Relaxed structures from a DFT study of CH2CCHCCH adsorbed on Al-terminated θ-CuAl2(001)

They can include metastable forms and reference structures, such as a clean host or a free molecule. Learned potentials proposed many of the starting structures, and made any amorphous part.

A slab (Al64C5Cu24H4), relaxed in rev-vdW-DF2 with the first 48 atoms held:
97
Lattice="12.0884 0 0 0 12.0884 0 0 0 22.5" pbc="T T F"
Al 3.979 0.957 6
Al 10.023 0.957 6
Al 0.957 2.065 6
Al 7.001 2.065 6
Al 5.088 3.979 6
Al 11.132 3.979 6
Al 2.065 5.088 6
Al 8.11 5.088 6
Al 3.979 7.001 6
Al 10.023 7.001 6
Al 0.957 8.11 6
Al 7.001 8.11 6
Al 5.088 10.023 6
Al 11.132 10.023 6
Al 2.065 11.132 6
Al 8.11 11.132 6
Cu 0 0 7.218
Cu 6.044 0 7.218
Cu 3.022 3.022 7.218
Cu 9.066 3.022 7.218
Cu 0 6.044 7.218
Cu 6.044 6.044 7.218
Cu 3.022 9.066 7.218
Cu 9.066 9.066 7.218
Al 2.065 0.957 8.435
Al 8.11 0.957 8.435
Al 5.088 2.065 8.435
Al 11.132 2.065 8.435
Al 0.957 3.979 8.435
Al 7.001 3.979 8.435
Al 3.979 5.088 8.435
Al 10.023 5.088 8.435
Al 2.065 7.001 8.435
Al 8.11 7.001 8.435
Al 5.088 8.11 8.435
Al 11.132 8.11 8.435
Al 0.957 10.023 8.435
Al 7.001 10.023 8.435
Al 3.979 11.132 8.435
Al 10.023 11.132 8.435
Cu 0 0 9.653
Cu 6.044 0 9.653
Cu 3.022 3.022 9.653
Cu 9.066 3.022 9.653
Cu 0 6.044 9.653
Cu 6.044 6.044 9.653
Cu 3.022 9.066 9.653
Cu 9.066 9.066 9.653
Al 8.174 11.197 10.705
Al 10.035 0.994 10.792
Al 0.964 2.047 10.843
Al 5.121 3.985 10.81
Al 2.087 5.083 10.833
Al 8.1 5.101 10.809
Al 3.975 6.984 10.798
Al 10.02 6.984 10.801
Al 0.952 8.115 10.839
Al 5.105 9.95 10.768
Al 2.073 11.153 10.808
Al 4.002 0.967 10.902
Al 6.997 2.053 10.931
Al 11.13 3.972 10.865
Al 7.076 8.07 10.905
Al 11.141 10.03 10.862
Cu 6.043 11.98 12.013
Cu 0.014 6.013 12.14
Cu 6.069 6.133 12.117
Cu 9.147 9.049 12.119
Cu 3.03 9.082 12.132
Cu 3.063 3.009 12.152
Cu 9.034 3.037 12.169
Cu 12.05 12.082 12.158
Al 7.193 10.09 12.987
Al 9.77 11.411 13.024
Al 2.082 0.906 13.126
Al 11.124 2.091 13.148
Al 0.934 3.899 13.116
Al 6.967 4.099 13.145
Al 9.861 5.261 13.071
Al 2.183 6.883 13.08
Al 11.186 8.09 13.144
Al 5.068 8.183 13.08
Al 0.917 9.986 13.125
Al 4.108 5.033 13.205
Al 3.897 11.128 13.225
Al 5.104 2.189 13.375
Al 7.829 1.171 13.508
Al 8.037 7.15 13.517
C 5.719 11.492 14.133
C 6.029 0.82 14.53
C 6.204 9.003 14.526
C 6.251 10.372 14.909
C 7.092 7.968 15.153
H 6.081 1.007 15.62
H 6.532 7.141 15.622
H 6.812 10.635 15.824
H 7.802 8.388 15.888

A slab (Al64C5Cu24H4), relaxed in rev-vdW-DF2 with the first 48 atoms held:
97
Lattice="12.0884 0 0 0 12.0884 0 0 0 22.5" pbc="T T F"
Al 3.979 0.957 6
Al 10.023 0.957 6
Al 0.957 2.065 6
Al 7.001 2.065 6
Al 5.088 3.979 6
Al 11.132 3.979 6
Al 2.065 5.088 6
Al 8.11 5.088 6
Al 3.979 7.001 6
Al 10.023 7.001 6
Al 0.957 8.11 6
Al 7.001 8.11 6
Al 5.088 10.023 6
Al 11.132 10.023 6
Al 2.065 11.132 6
Al 8.11 11.132 6
Cu 0 0 7.218
Cu 6.044 0 7.218
Cu 3.022 3.022 7.218
Cu 9.066 3.022 7.218
Cu 0 6.044 7.218
Cu 6.044 6.044 7.218
Cu 3.022 9.066 7.218
Cu 9.066 9.066 7.218
Al 2.065 0.957 8.435
Al 8.11 0.957 8.435
Al 5.088 2.065 8.435
Al 11.132 2.065 8.435
Al 0.957 3.979 8.435
Al 7.001 3.979 8.435
Al 3.979 5.088 8.435
Al 10.023 5.088 8.435
Al 2.065 7.001 8.435
Al 8.11 7.001 8.435
Al 5.088 8.11 8.435
Al 11.132 8.11 8.435
Al 0.957 10.023 8.435
Al 7.001 10.023 8.435
Al 3.979 11.132 8.435
Al 10.023 11.132 8.435
Cu 0 0 9.653
Cu 6.044 0 9.653
Cu 3.022 3.022 9.653
Cu 9.066 3.022 9.653
Cu 0 6.044 9.653
Cu 6.044 6.044 9.653
Cu 3.022 9.066 9.653
Cu 9.066 9.066 9.653
Al 10.056 0.967 10.788
Al 0.965 2.058 10.832
Al 5.092 3.986 10.809
Al 2.075 5.072 10.836
Al 8.093 5.097 10.822
Al 3.966 6.967 10.779
Al 10.01 6.974 10.8
Al 0.942 8.11 10.838
Al 5.087 9.985 10.837
Al 11.15 10.008 10.809
Al 2.082 11.146 10.787
Al 8.18 11.184 10.772
Al 4.005 0.954 10.89
Al 6.977 2.103 10.85
Al 11.136 3.979 10.855
Al 7.03 8.036 10.893
Cu 0.007 0.002 12.105
Cu 6.132 0.033 12.146
Cu 3.034 2.996 12.149
Cu 9.062 3.07 12.13
Cu 12.08 6.03 12.141
Cu 6.046 6.065 12.111
Cu 2.993 9.013 12.099
Cu 9.113 9.003 12.105
Al 7.049 9.924 12.884
Al 8.337 0.921 13.04
Al 2.081 0.903 13.109
Al 11.145 2.079 13.122
Al 0.914 3.922 13.121
Al 6.916 3.979 13.1
Al 9.861 5.261 13.073
Al 2.141 6.866 13.078
Al 11.201 8.145 13.113
Al 0.943 10.04 13.14
Al 10.069 11.067 13.136
Al 4.062 5.033 13.18
Al 4.937 8.017 13.156
Al 3.737 10.999 13.227
Al 5.019 2.152 13.353
Al 7.998 7.105 13.459
C 5.821 0.565 14.247
C 5.446 11.275 14.208
C 6.104 8.84 14.589
H 6.683 0.815 14.911
C 6.217 10.228 14.871
C 7.059 7.861 15.151
H 6.573 6.963 15.565
H 6.942 10.549 15.642
H 7.77 8.282 15.883

A slab (Al64C5Cu24H4), relaxed in rev-vdW-DF2 with the first 48 atoms held:
97
Lattice="12.0884 0 0 0 12.0884 0 0 0 22.5" pbc="T T F"
Al 3.979 0.957 6
Al 10.023 0.957 6
Al 0.957 2.065 6
Al 7.001 2.065 6
Al 5.088 3.979 6
Al 11.132 3.979 6
Al 2.065 5.088 6
Al 8.11 5.088 6
Al 3.979 7.001 6
Al 10.023 7.001 6
Al 0.957 8.11 6
Al 7.001 8.11 6
Al 5.088 10.023 6
Al 11.132 10.023 6
Al 2.065 11.132 6
Al 8.11 11.132 6
Cu 0 0 7.218
Cu 6.044 0 7.218
Cu 3.022 3.022 7.218
Cu 9.066 3.022 7.218
Cu 0 6.044 7.218
Cu 6.044 6.044 7.218
Cu 3.022 9.066 7.218
Cu 9.066 9.066 7.218
Al 2.065 0.957 8.435
Al 8.11 0.957 8.435
Al 5.088 2.065 8.435
Al 11.132 2.065 8.435
Al 0.957 3.979 8.435
Al 7.001 3.979 8.435
Al 3.979 5.088 8.435
Al 10.023 5.088 8.435
Al 2.065 7.001 8.435
Al 8.11 7.001 8.435
Al 5.088 8.11 8.435
Al 11.132 8.11 8.435
Al 0.957 10.023 8.435
Al 7.001 10.023 8.435
Al 3.979 11.132 8.435
Al 10.023 11.132 8.435
Cu 0 0 9.653
Cu 6.044 0 9.653
Cu 3.022 3.022 9.653
Cu 9.066 3.022 9.653
Cu 0 6.044 9.653
Cu 6.044 6.044 9.653
Cu 3.022 9.066 9.653
Cu 9.066 9.066 9.653
Al 2.091 11.142 10.74
Al 4.014 0.946 10.846
Al 10.028 0.935 10.821
Al 6.973 2.091 10.768
Al 5.08 3.97 10.796
Al 11.144 3.971 10.811
Al 2.098 5.115 10.798
Al 9.98 6.974 10.799
Al 6.961 8.144 10.791
Al 0.954 8.152 10.837
Al 11.124 10.046 10.817
Al 0.97 2.054 10.854
Al 8.08 5.071 10.875
Al 4.003 7.035 10.859
Al 5.085 10.081 10.9
Al 8.122 11.132 10.858
Cu 6.066 0.057 12.054
Cu 0.003 6.074 12.114
Cu 9.068 9.071 12.09
Cu 12.082 0.022 12.152
Cu 3.034 2.945 12.15
Cu 9.046 3.025 12.155
Cu 6.024 6.018 12.16
Cu 3.067 9.132 12.206
Al 2.284 0.603 12.978
Al 8.208 0.884 13.016
Al 11.232 2.196 13.067
Al 6.763 3.728 13.07
Al 0.999 4.031 13.129
Al 3.93 5.052 13.121
Al 9.964 5.176 13.095
Al 2.12 6.97 13.096
Al 8.089 7.03 13.132
Al 11.151 8.134 13.085
Al 5.229 8.209 13.092
Al 0.944 10.024 13.117
Al 7.114 10.039 13.258
Al 10.262 10.884 13.337
Al 4.904 1.84 13.539
Al 4.387 10.972 13.582
C 8.998 11.802 14.587
C 7.651 11.316 14.714
C 5.297 11.951 15.178
H 9.364 0.422 15.358
C 4.569 1.045 15.537
C 6.669 11.922 15.518
H 3.475 1.001 15.601
H 7.006 0.573 16.27
H 5.028 1.728 16.269

A slab (Al64C5Cu24H4), relaxed in rev-vdW-DF2 with the first 48 atoms held:
97
Lattice="12.0884 0 0 0 12.0884 0 0 0 22.5" pbc="T T F"
Al 3.979 0.957 6
Al 10.023 0.957 6
Al 0.957 2.065 6
Al 7.001 2.065 6
Al 5.088 3.979 6
Al 11.132 3.979 6
Al 2.065 5.088 6
Al 8.11 5.088 6
Al 3.979 7.001 6
Al 10.023 7.001 6
Al 0.957 8.11 6
Al 7.001 8.11 6
Al 5.088 10.023 6
Al 11.132 10.023 6
Al 2.065 11.132 6
Al 8.11 11.132 6
Cu 0 0 7.218
Cu 6.044 0 7.218
Cu 3.022 3.022 7.218
Cu 9.066 3.022 7.218
Cu 0 6.044 7.218
Cu 6.044 6.044 7.218
Cu 3.022 9.066 7.218
Cu 9.066 9.066 7.218
Al 2.065 0.957 8.435
Al 8.11 0.957 8.435
Al 5.088 2.065 8.435
Al 11.132 2.065 8.435
Al 0.957 3.979 8.435
Al 7.001 3.979 8.435
Al 3.979 5.088 8.435
Al 10.023 5.088 8.435
Al 2.065 7.001 8.435
Al 8.11 7.001 8.435
Al 5.088 8.11 8.435
Al 11.132 8.11 8.435
Al 0.957 10.023 8.435
Al 7.001 10.023 8.435
Al 3.979 11.132 8.435
Al 10.023 11.132 8.435
Cu 0 0 9.653
Cu 6.044 0 9.653
Cu 3.022 3.022 9.653
Cu 9.066 3.022 9.653
Cu 0 6.044 9.653
Cu 6.044 6.044 9.653
Cu 3.022 9.066 9.653
Cu 9.066 9.066 9.653
Al 5.118 9.976 10.713
Al 8.14 11.176 10.739
Al 4.005 0.944 10.822
Al 10.064 0.952 10.824
Al 0.961 2.107 10.809
Al 7.022 2.065 10.839
Al 5.121 3.94 10.792
Al 2.068 5.11 10.792
Al 8.111 5.097 10.795
Al 3.989 7.002 10.823
Al 9.965 7.027 10.832
Al 0.909 8.166 10.803
Al 11.088 10.073 10.843
Al 2.117 11.145 10.786
Al 11.12 3.995 10.86
Al 7.03 8.058 10.858
Cu 0.109 0.055 12.086
Cu 3.043 2.99 12.099
Cu 5.978 6.002 12.086
Cu 12.007 6.061 12.13
Cu 6.083 12.077 12.111
Cu 9.097 2.986 12.173
Cu 3.11 9.01 12.151
Cu 9.035 9.176 12.279
Al 6.67 9.833 12.935
Al 8.31 0.753 13.022
Al 2.184 0.918 13.103
Al 5.182 2.117 13.108
Al 11.284 2.166 13.078
Al 7.029 4.004 13.143
Al 3.892 5.025 13.061
Al 9.779 5.294 13.065
Al 1.995 6.93 13.09
Al 11.225 8.177 13.077
Al 1.114 10.048 13.127
Al 3.998 11.127 13.097
Al 1.01 4.032 13.15
Al 7.822 7.089 13.362
Al 10.643 10.905 13.399
Al 4.65 7.624 13.532
C 8.361 10.211 14.075
C 9.036 11.476 14.36
C 6.853 8.307 14.641
C 7.479 9.553 14.967
C 5.598 7.854 15.305
H 9.032 11.808 15.412
H 5.66 6.86 15.774
H 7.181 10.087 15.887
H 5.148 8.581 16.001

A slab (Al64C5Cu24H4), relaxed in rev-vdW-DF2 with the first 48 atoms held:
97
Lattice="12.0884 0 0 0 12.0884 0 0 0 22.5" pbc="T T F"
Al 3.979 0.957 6
Al 10.023 0.957 6
Al 0.957 2.065 6
Al 7.001 2.065 6
Al 5.088 3.979 6
Al 11.132 3.979 6
Al 2.065 5.088 6
Al 8.11 5.088 6
Al 3.979 7.001 6
Al 10.023 7.001 6
Al 0.957 8.11 6
Al 7.001 8.11 6
Al 5.088 10.023 6
Al 11.132 10.023 6
Al 2.065 11.132 6
Al 8.11 11.132 6
Cu 0 0 7.218
Cu 6.044 0 7.218
Cu 3.022 3.022 7.218
Cu 9.066 3.022 7.218
Cu 0 6.044 7.218
Cu 6.044 6.044 7.218
Cu 3.022 9.066 7.218
Cu 9.066 9.066 7.218
Al 2.065 0.957 8.435
Al 8.11 0.957 8.435
Al 5.088 2.065 8.435
Al 11.132 2.065 8.435
Al 0.957 3.979 8.435
Al 7.001 3.979 8.435
Al 3.979 5.088 8.435
Al 10.023 5.088 8.435
Al 2.065 7.001 8.435
Al 8.11 7.001 8.435
Al 5.088 8.11 8.435
Al 11.132 8.11 8.435
Al 0.957 10.023 8.435
Al 7.001 10.023 8.435
Al 3.979 11.132 8.435
Al 10.023 11.132 8.435
Cu 0 0 9.653
Cu 6.044 0 9.653
Cu 3.022 3.022 9.653
Cu 9.066 3.022 9.653
Cu 0 6.044 9.653
Cu 6.044 6.044 9.653
Cu 3.022 9.066 9.653
Cu 9.066 9.066 9.653
Al 3.972 0.981 10.822
Al 0.923 2.088 10.788
Al 7.017 2.062 10.842
Al 5.082 3.981 10.849
Al 11.131 3.982 10.796
Al 8.123 5.079 10.832
Al 3.958 6.997 10.805
Al 10.026 6.98 10.796
Al 6.992 8.126 10.828
Al 5.101 10.016 10.835
Al 2.105 11.169 10.751
Al 8.143 11.161 10.785
Al 10.069 0.958 10.942
Al 2.045 5.102 10.855
Al 0.977 8.074 10.942
Al 11.15 9.997 10.869
Cu 0.024 0.002 12.039
Cu 6.025 0.011 12.122
Cu 2.987 3.067 12.139
Cu 6.037 6.045 12.131
Cu 9.065 9.041 12.106
Cu 3.033 9.07 12.129
Cu 9.117 2.982 12.192
Cu 0.021 6.044 12.156
Al 8.162 0.825 13.079
Al 2.031 0.984 13.12
Al 5.094 2.114 13.119
Al 0.702 3.762 13.066
Al 6.978 3.943 13.119
Al 10.046 5.081 13.147
Al 3.825 5.27 13.074
Al 8.157 6.931 13.093
Al 5.149 8.17 13.106
Al 7.019 10.049 13.137
Al 1.016 10.108 13.077
Al 3.905 11.211 13.093
Al 11.049 8.079 13.169
Al 9.98 11.007 13.245
Al 2.005 7.146 13.476
Al 11.012 1.788 13.621
C 0.07 8.853 14.701
C 11.245 11.209 14.784
C 11.382 0.457 15.101
C 1.066 7.843 15.165
C 12.078 10.139 15.278
H 0.574 6.933 15.552
H 1.763 8.229 15.93
H 12.032 0.741 15.952
H 0.66 10.36 16.131
